Relaxed structures: Fm-3m Cu(111) on R-3m Ba3V2O8(0001)

16 cells of Cu(111) on 3 of Ba3V2O8(0001), with [1-10] along [10-10]; the film is strained by −1.3% and −1.3% in the plane and +0.9% along its normal. The learned potential PET-MAD placed the film on the substrate, for up to three pairs of terminations. DFT then relaxed up to 6 Å on each side of the interface, with the rest of the substrate held and the rest of the film rigid, and the same atoms of each slab alone.

The strained slab of Fm-3m Cu(111) alone (Cu96), relaxed in r2SCAN+rVV10:
96
Lattice="0 9.9606 0 -8.6261 -4.9803 0 0 0 24" pbc="T T F"
Cu -7.197 -4.096 6.847
Cu -5.04 -2.851 6.847
Cu -7.197 -1.606 6.847
Cu -2.884 -1.606 6.847
Cu -5.04 -0.361 6.847
Cu -0.727 -0.361 6.847
Cu -7.197 0.884 6.847
Cu -2.884 0.884 6.847
Cu -5.04 2.129 6.847
Cu -0.727 2.129 6.847
Cu -7.197 3.374 6.847
Cu -2.884 3.374 6.847
Cu -5.04 4.619 6.847
Cu -0.727 4.619 6.847
Cu -2.884 5.864 6.847
Cu -0.727 7.109 6.847
Cu -6.478 -2.848 8.898
Cu -4.321 -1.604 8.898
Cu -6.478 -0.358 8.898
Cu -2.165 -0.359 8.898
Cu -4.321 0.886 8.898
Cu -0.008 0.887 8.898
Cu -6.478 2.132 8.898
Cu -2.165 2.132 8.898
Cu -4.321 3.377 8.898
Cu -0.008 3.377 8.898
Cu -6.478 4.622 8.898
Cu -2.165 4.622 8.898
Cu -4.321 5.867 8.898
Cu -0.008 5.867 8.898
Cu -2.165 7.112 8.898
Cu -0.008 8.357 8.898
Cu -7.928 -2.867 10.962
Cu -5.772 -1.622 10.962
Cu -7.928 -0.377 10.962
Cu -3.615 -0.377 10.962
Cu -5.771 0.869 10.962
Cu -1.458 0.868 10.962
Cu -7.928 2.113 10.962
Cu -3.615 2.114 10.962
Cu -5.771 3.359 10.962
Cu -1.458 3.359 10.962
Cu -7.928 4.604 10.962
Cu -3.615 4.604 10.962
Cu -5.771 5.849 10.962
Cu -1.458 5.849 10.962
Cu -3.615 7.094 10.962
Cu -1.458 8.339 10.962
Cu -7.216 -4.122 13.024
Cu -5.06 -2.877 13.024
Cu -7.216 -1.632 13.024
Cu -2.903 -1.632 13.024
Cu -5.06 -0.387 13.024
Cu -0.747 -0.387 13.024
Cu -7.216 0.858 13.024
Cu -2.903 0.858 13.024
Cu -5.06 2.103 13.024
Cu -0.747 2.103 13.024
Cu -7.216 3.348 13.024
Cu -2.903 3.348 13.024
Cu -5.06 4.593 13.024
Cu -0.747 4.593 13.024
Cu -2.903 5.839 13.024
Cu -0.747 7.084 13.024
Cu -6.503 -2.883 15.073
Cu -4.346 -1.638 15.073
Cu -6.503 -0.393 15.073
Cu -2.19 -0.393 15.073
Cu -4.346 0.852 15.073
Cu -0.033 0.852 15.073
Cu -6.503 2.097 15.073
Cu -2.19 2.097 15.073
Cu -4.346 3.342 15.073
Cu -0.033 3.342 15.073
Cu -6.503 4.587 15.073
Cu -2.19 4.587 15.073
Cu -4.346 5.832 15.073
Cu -0.033 5.832 15.073
Cu -2.19 7.077 15.073
Cu -0.033 8.322 15.073
Cu -7.94 -2.881 17.122
Cu -5.783 -1.636 17.122
Cu -7.94 -0.391 17.122
Cu -3.627 -0.391 17.122
Cu -5.783 0.854 17.122
Cu -1.47 0.854 17.122
Cu -7.94 2.099 17.122
Cu -3.627 2.099 17.122
Cu -5.783 3.344 17.122
Cu -1.47 3.344 17.122
Cu -7.94 4.589 17.122
Cu -3.627 4.589 17.122
Cu -5.783 5.834 17.122
Cu -1.47 5.834 17.122
Cu -3.627 7.079 17.122
Cu -1.47 8.324 17.122
